Relaxed structures: In0.375Ga0.625As0.4375Sb0.5625/In0.125Al0.875As0.1875Sb0.8125 on InAs(001)

Each layer is strained to the substrate's lattice, and an alloy is one quasirandom cell.

Bulk In0.125Al0.875As0.1875Sb0.8125, strained in its (001) plane (14 Al, 3 As, 2 In and 13 Sb atoms), relaxed in r2SCAN+rVV10:
32
Lattice="8.6069 0 0 0 8.6069 0 0 0 12.2836" pbc="T T T"
In 8.59 0.103 0.666
Al 8.593 4.186 0.66
Al 4.329 0.019 0.801
Al 4.325 4.283 0.804
Sb 2.186 0.099 2.334
Sb 2.101 4.194 2.253
Sb 6.518 4.284 2.332
Sb 6.434 0.005 2.415
Al 2.041 2.167 3.95
Al 6.561 2.164 3.942
In 2.051 6.432 3.911
Al 6.575 6.433 3.929
Sb 4.301 2.163 5.376
As 8.601 2.153 5.388
Sb 4.389 6.448 5.461
As 8.518 6.453 5.461
Al 8.587 0.011 6.766
Al 8.586 4.294 6.764
Al 4.311 0.038 6.957
Al 4.309 4.27 6.952
Sb 2.091 0.026 8.414
Sb 6.507 0.037 8.437
Sb 2.101 4.288 8.392
Sb 6.495 4.275 8.414
Al 2.15 6.448 9.929
Al 6.454 6.447 9.931
Al 2.046 2.172 10.011
Al 6.564 2.171 10.018
As 8.601 2.245 11.413
Sb 8.606 6.369 11.445
Sb 4.316 2.153 11.489
Sb 4.303 6.454 11.522

A superlattice of the two layers (20 Al, 14 As, 15 Ga, 13 In and 34 Sb atoms), relaxed in r2SCAN:
96
Lattice="8.6069 0 0 0 8.6069 0 0 0 36.5742" pbc="T T T"
In 0.013 0.005 0.551
Ga 8.55 4.284 0.586
Ga 4.256 0.036 0.704
Ga 4.365 4.267 0.804
As 6.517 4.247 2.015
Sb 6.387 0.022 2.175
Sb 2.097 4.291 2.215
Sb 2.188 0.012 2.321
In 6.449 6.285 3.642
Ga 2.059 2.19 3.837
In 6.547 2.289 3.752
Ga 2.164 6.418 3.787
As 0.066 2.205 5.284
Sb 4.242 2.28 5.326
Sb 0.045 6.439 5.306
Sb 4.263 6.311 5.372
In 4.395 0.019 6.915
In 8.533 0.122 6.871
In 0.022 4.219 6.975
Ga 4.285 4.261 7.024
As 2.253 4.25 8.434
As 6.357 4.265 8.403
Sb 2.148 0.036 8.539
As 6.473 0.053 8.509
Ga 6.427 6.431 9.71
Ga 2.183 6.304 9.789
Ga 6.422 2.196 9.858
Ga 2.188 2.289 9.944
As 8.596 2.305 11.179
Sb 8.593 6.316 11.196
As 4.316 2.192 11.28
Sb 4.317 6.444 11.309
In 0.052 0.106 12.617
Ga 4.261 0.142 12.684
Ga 4.389 4.189 12.748
Ga 8.534 4.199 12.757
As 6.454 4.226 14.102
Sb 6.386 0.04 14.176
Sb 2.172 4.248 14.25
Sb 2.224 0.061 14.362
In 6.405 6.319 15.673
In 6.504 2.255 15.822
Ga 2.209 6.419 15.764
Ga 2.121 2.2 15.925
As 0.073 2.266 17.301
Sb 0.071 6.354 17.264
Sb 4.259 2.187 17.483
Sb 4.243 6.419 17.45
In 8.602 0.089 18.776
Al 0.03 4.204 18.81
Al 4.319 0 18.975
Al 4.301 4.302 19.05
Sb 2.17 0.093 20.492
Sb 2.083 4.205 20.47
Sb 6.548 4.298 20.477
Sb 6.452 8.605 20.544
Al 2.03 2.153 22.115
Al 6.573 2.163 22.069
In 2.045 6.449 22.093
Al 6.586 6.438 22.077
As 8.591 2.149 23.537
Sb 4.311 2.16 23.501
Sb 4.399 6.451 23.604
As 8.509 6.457 23.622
Al 8.58 0.012 24.906
Al 8.581 4.292 24.906
Al 4.316 0.042 25.084
Al 4.313 4.266 25.078
Sb 2.091 0.028 26.529
Sb 2.103 4.285 26.516
Sb 6.491 4.272 26.548
Sb 6.505 0.038 26.561
Al 2.146 6.453 28.038
Al 6.451 6.454 28.044
Al 2.039 2.166 28.126
Al 6.563 2.162 28.137
As 8.596 2.23 29.527
Sb 4.311 2.134 29.586
Sb 8.601 6.376 29.552
Sb 4.299 6.472 29.617
Al 8.575 4.183 31.031
In 8.591 0.096 31.08
Al 4.326 4.283 31.133
Al 4.32 0.019 31.201
Sb 2.115 4.189 32.564
Sb 6.484 4.282 32.68
Sb 6.421 0.002 32.82
Sb 2.189 0.095 32.752
Al 2.053 2.217 34.302
Al 6.532 2.186 34.311
In 2.063 6.376 34.262
Al 6.54 6.403 34.3
As 8.603 2.258 35.679
Sb 4.283 2.191 35.771
As 8.516 6.333 35.753
Sb 4.364 6.419 35.855
